Relaxed structures: I41/amd BaCu2O2(001) on P21/c Ca3WO6(001)

1 cell of BaCu2O2(001) on 1 of Ca3WO6(001), with [010] along [100]; the film is strained by +2.1% and −3.1% in the plane and +0.7% along its normal. The learned potential PET-MAD placed the film on the substrate, for up to three pairs of terminations. DFT then relaxed up to 6 Å on each side of the interface, with the rest of the substrate held and the rest of the film rigid, and the same atoms of each slab alone.

The interface (8 Ba, 15 Ca, 16 Cu, 46 O and 5 W atoms), relaxed in r2SCAN+rVV10:
90
Lattice="5.5181 0 0 0 5.8114 0 0 0 51.84" pbc="T T F"
O 0.948 4.418 6.632
O 1.636 1.131 7.162
Ca 2.792 3.073 7.201
W 0.288 5.799 7.6
O 4.601 1.487 7.794
O 4.194 4.713 7.907
Ca 3.065 0.414 9.261
Ca 5.452 3.156 9.321
O 0.895 5.412 9.271
O 2.243 2.666 9.506
O 3.798 4.499 10.8
O 4.402 1.844 10.881
W 2.839 2.919 11.316
Ca 0.091 5.791 11.39
O 1.284 3.922 11.737
O 1.936 1.302 11.899
O 3.485 3.217 13.128
Ca 0.178 2.558 13.276
Ca 2.752 5.464 13.373
O 4.964 0.311 13.521
O 0.994 4.208 14.75
O 1.647 1.016 14.912
W 0.073 0 15.316
Ca 2.833 2.906 15.316
O 4.019 4.796 15.721
O 4.671 1.604 15.883
O 0.702 5.5 17.111
Ca 2.913 0.348 17.26
Ca 5.487 3.253 17.356
O 2.18 2.595 17.505
O 3.729 4.51 18.733
O 4.381 1.89 18.895
Ca 0.049 0 19.3
W 2.808 2.906 19.3
O 1.235 3.922 19.704
O 1.887 1.302 19.866
O 3.437 3.216 21.092
Ca 0.135 2.561 21.225
Ca 2.679 5.448 21.349
O 4.882 0.32 21.471
O 0.912 4.188 22.74
O 1.558 1.016 22.858
W 5.493 0.01 23.261
Ca 2.805 2.888 23.302
O 3.913 4.822 23.657
O 4.611 1.592 23.878
O 0.595 5.5 25.053
Ca 2.729 0.351 25.183
Ca 0.138 3.274 25.15
O 2.138 2.502 25.443
Cu 3.345 3.059 26.685
O 5.02 3.441 27.338
Ba 5.446 0.363 27.487
O 2.671 0.211 27.566
Cu 2.61 4.569 28.687
Cu 2.62 1.627 28.762
O 2.531 3.122 29.82
Ba 5.337 3.229 29.905
O 5.339 0.281 30.032
Cu 1.203 0.299 31.209
Cu 3.953 0.3 31.206
O 2.579 0.308 32.392
Ba 2.576 3.216 32.463
O 5.337 3.211 32.598
Cu 5.335 1.758 33.722
Cu 5.335 4.663 33.724
O 5.336 0.306 34.847
Ba 2.578 0.312 34.981
O 2.579 3.224 35.051
Cu 1.199 3.22 36.245
Cu 3.959 3.217 36.246
O 5.338 3.213 37.441
Ba 5.335 0.31 37.512
O 2.578 0.305 37.647
Cu 2.576 1.757 38.773
Cu 2.575 4.664 38.771
O 2.577 3.212 39.896
Ba 5.337 3.217 40.029
O 5.338 0.319 40.1
Cu 1.18 0.315 41.341
Cu 3.976 0.315 41.345
O 2.575 0.307 42.542
Ba 2.578 3.217 42.596
O 5.278 3.214 42.556
Cu 5.309 1.687 43.582
Cu 5.31 4.743 43.581
O 5.306 0.308 44.76
Ba 2.625 0.308 45.229
Cu 0.756 3.215 45.179
O 2.56 3.186 45.176

The strained slab of I41/amd BaCu2O2(001) alone (8 Ba, 16 Cu and 16 O atoms), relaxed in r2SCAN+rVV10:
40
Lattice="5.5181 0 0 0 5.8114 0 0 0 32" pbc="T T F"
Ba 5.376 0.392 7.044
O 5.301 2.979 7.056
Cu 3.539 3.283 7.081
O 2.547 0.335 7.494
Cu 2.544 4.761 8.647
Cu 2.548 1.727 8.665
O 5.338 0.333 9.726
Ba 5.341 3.241 9.679
O 2.522 3.255 9.688
Cu 1.215 0.324 10.925
Cu 3.946 0.324 10.925
O 2.582 0.309 12.156
Ba 2.579 3.217 12.227
O 5.34 3.212 12.362
Cu 5.337 1.76 13.486
Cu 5.338 4.664 13.488
O 5.339 0.308 14.611
Ba 2.581 0.313 14.744
O 2.582 3.226 14.815
Cu 1.202 3.221 16.009
Cu 3.962 3.219 16.01
O 5.341 3.215 17.204
Ba 5.338 0.312 17.275
O 2.581 0.306 17.41
Cu 2.579 1.758 18.536
Cu 2.578 4.665 18.535
O 2.58 3.213 19.66
Ba 5.34 3.219 19.793
O 5.341 0.32 19.864
Cu 1.183 0.316 21.105
Cu 3.979 0.316 21.109
O 2.578 0.309 22.305
O 5.281 3.216 22.32
Ba 2.58 3.218 22.36
Cu 5.312 1.689 23.345
Cu 5.313 4.744 23.345
O 5.309 0.31 24.523
Cu 0.759 3.216 24.943
O 2.563 3.188 24.94
Ba 2.627 0.309 24.993

The interface (8 Ba, 15 Ca, 16 Cu, 46 O and 5 W atoms), relaxed in r2SCAN+rVV10:
90
Lattice="5.5181 0 0 0 5.8114 0 0 0 51.2" pbc="T T F"
O 0.672 5.48 6.6
Ca 2.68 0.311 6.94
O 2.389 2.595 6.921
Ca 0.253 3.37 6.965
O 3.769 4.553 8.216
O 4.558 1.985 8.399
Ca 0.073 0.022 8.727
W 2.929 2.909 8.722
O 1.299 3.881 9.104
O 2.031 1.234 9.205
O 3.476 3.202 10.55
Ca 0.183 2.562 10.676
Ca 2.757 5.456 10.774
O 4.964 0.319 10.934
O 0.994 4.208 12.152
O 1.647 1.016 12.314
W 0.073 0 12.718
Ca 2.833 2.906 12.718
O 4.019 4.796 13.123
O 4.671 1.604 13.285
O 0.702 5.5 14.513
Ca 2.913 0.348 14.662
Ca 5.487 3.253 14.758
O 2.18 2.595 14.907
O 3.729 4.51 16.135
O 4.381 1.89 16.297
Ca 0.049 0 16.702
W 2.808 2.906 16.702
O 1.235 3.922 17.106
O 1.887 1.302 17.268
O 3.436 3.217 18.497
Ca 0.129 2.558 18.645
Ca 2.703 5.464 18.742
O 4.915 0.311 18.89
O 0.945 4.208 20.119
O 1.608 1.004 20.3
W 0.024 0.001 20.693
Ca 2.791 2.905 20.652
O 3.977 4.788 21.11
O 4.626 1.612 21.22
O 0.629 5.502 22.498
Ca 2.854 0.345 22.655
Ca 5.425 3.252 22.691
O 2.152 2.741 22.81
O 4.316 1.826 24.143
O 3.693 4.48 24.233
W 2.742 2.837 24.611
Ca 0.048 0.031 24.714
O 1.936 1.146 24.84
O 1.144 3.762 25.157
Cu 5.219 3.105 26.216
O 3.328 2.865 26.526
Ba 2.839 5.634 26.762
O 0.067 0.072 27.089
Cu 0.18 1.519 28.162
Cu 0.163 4.493 28.287
Ba 2.984 2.832 29.262
O 0.28 2.959 29.281
O 2.963 5.8 29.397
Cu 1.577 5.78 30.576
Cu 4.348 5.778 30.579
Ba 0.203 2.874 31.845
O 0.206 5.777 31.774
O 2.963 2.869 31.98
Cu 2.961 1.416 33.104
Cu 2.962 4.321 33.105
O 2.963 5.776 34.229
O 0.205 2.882 34.433
Ba 0.205 5.781 34.362
Cu 1.586 2.875 35.627
Cu 4.344 2.877 35.627
O 2.965 2.871 36.822
Ba 2.962 5.78 36.893
O 0.204 5.774 37.028
Cu 0.203 1.415 38.154
Cu 0.202 4.322 38.152
O 0.204 2.87 39.277
Ba 2.964 2.875 39.411
O 2.965 5.788 39.481
Cu 1.603 5.784 40.727
Cu 4.325 5.784 40.722
O 2.905 2.872 41.938
O 0.202 5.777 41.923
Ba 0.204 2.874 41.978
Cu 2.936 1.345 42.963
Cu 2.937 4.401 42.963
O 2.933 5.778 44.141
O 0.187 2.844 44.558
Cu 3.901 2.872 44.56
Ba 0.251 5.777 44.611
